Relaxed structures: In0.25Ga0.75Sb/In0.125Al0.875Sb on In0.25Al0.75Sb(001)

Each layer is strained to the substrate's lattice, and an alloy is one quasirandom cell.

Bulk In0.125Al0.875Sb, strained in its (001) plane (In0.125Al0.875Sb), relaxed in r2SCAN+rVV10:
{"group": "C2", "cell": {"a": 12.51, "b": 12.51, "c": 12.322, "beta": 90.0}, "sites": [["Al", "4c", 0.1235, 0.3749, 0.8733], ["Al", "4c", 0.1236, 0.3751, 0.3767], ["Al", "4c", 0.1248, 0.6234, 0.623], ["Al", "4c", 0.1248, 0.1266, 0.1266], ["Al", "4c", 0.1251, 0.1265, 0.6236], ["Al", "4c", 0.1253, 0.6233, 0.1268], ["Al", "4c", 0.1265, 0.8748, 0.3766], ["In", "4c", 0.1266, 0.8753, 0.8734], ["Sb", "2a", 0, 0.2502, 0], ["Sb", "2a", 0, 0.7405, 0], ["Sb", "2b", 0, 0.2511, 0.5], ["Sb", "2b", 0, 0.7501, 0.5], ["Sb", "4c", 0.0006, 0.4993, 0.2517], ["Sb", "4c", 0.0047, 0.0047, 0.2559], ["Sb", "4c", 0.2449, 0.2457, 0.2576], ["Sb", "4c", 0.2453, 0.5048, 0.994], ["Sb", "4c", 0.2495, 0.4994, 0.4983], ["Sb", "4c", 0.25, 0.25, 0.75]]}

A superlattice of the two layers (20 Al, 17 Ga, 11 In and 48 Sb atoms), relaxed in r2SCAN:
96
Lattice="8.8459 0 0 0 8.8459 0 0 0 37.0162" pbc="T T T"
Ga 4.443 4.438 0.813
Ga 8.819 4.441 0.756
Ga 4.453 8.828 0.767
In 8.816 8.829 0.751
Sb 2.193 4.447 2.213
Sb 6.642 4.414 2.341
Sb 2.3 8.824 2.271
Sb 6.55 0.008 2.403
In 2.215 2.227 3.896
Ga 6.616 2.225 3.909
In 2.214 6.618 3.942
Ga 6.615 6.619 3.863
Sb 4.502 2.221 5.511
Sb 8.753 2.206 5.493
Sb 4.536 6.622 5.488
Sb 8.719 6.636 5.469
Ga 4.469 4.436 6.977
Ga 8.785 4.437 6.971
Ga 4.471 8.828 6.982
Ga 8.786 8.828 6.978
Sb 2.216 4.503 8.388
Sb 2.204 8.755 8.407
Sb 6.632 0.001 8.541
Sb 6.616 4.421 8.519
In 2.222 2.216 10.006
Ga 6.615 2.224 10.008
Ga 2.226 6.616 9.992
Ga 6.621 6.621 10.006
Sb 4.44 6.64 11.529
Sb 8.834 6.556 11.468
Sb 4.527 2.199 11.609
Sb 8.736 2.295 11.551
Ga 4.471 4.439 13.041
Ga 8.777 4.447 13.074
Ga 4.495 8.825 13.085
In 8.794 8.827 13.105
Sb 2.219 4.412 14.435
Sb 2.319 0.014 14.564
Sb 6.601 4.448 14.654
Sb 6.545 8.826 14.778
Ga 6.59 2.25 16.205
In 2.252 2.257 16.204
In 2.251 6.593 16.157
Ga 6.587 6.599 16.244
Sb 8.754 2.301 17.74
Sb 8.782 6.547 17.717
Sb 4.478 6.61 17.848
Sb 4.513 2.237 17.867
Al 8.831 4.438 19.326
Al 4.44 8.835 19.334
In 8.839 8.835 19.315
Al 4.44 4.435 19.382
Sb 2.294 0.004 20.926
Sb 2.2 4.423 20.869
Sb 6.65 4.513 20.862
Sb 6.558 8.76 20.917
Al 2.222 2.225 22.425
Al 2.222 6.625 22.422
In 6.63 2.228 22.467
Al 6.63 6.624 22.474
Sb 0.097 2.211 24.033
Sb 4.331 2.22 24.047
Sb 0.016 6.637 23.961
Sb 4.412 6.625 23.975
Al 0.021 4.438 25.507
Al 4.408 4.437 25.509
Al 0.02 8.832 25.508
Al 4.408 8.831 25.51
Sb 6.639 0.002 27.011
Sb 2.223 4.433 27.027
Sb 6.629 4.423 26.999
Sb 2.211 8.839 27.039
Al 2.225 2.22 28.534
Al 6.626 2.219 28.53
Al 2.224 6.629 28.529
Al 6.625 6.628 28.526
Sb 0.006 2.289 30.019
Sb 0.014 6.558 29.997
Sb 4.412 6.647 30.05
Sb 4.423 2.199 30.072
Al 0.03 4.437 31.596
Al 4.406 4.436 31.55
In 0.03 8.835 31.621
Al 4.401 8.833 31.603
Sb 6.618 4.508 33.023
Sb 2.244 4.426 33.134
Sb 6.546 8.76 33.156
Sb 2.307 0.002 33.264
Al 2.257 2.254 34.721
In 6.6 2.254 34.672
Al 2.251 6.597 34.722
Al 6.601 6.589 34.675
Sb 8.825 6.541 36.147
Sb 0.067 2.306 36.221
Sb 4.37 2.233 36.348
Sb 4.451 6.608 36.273
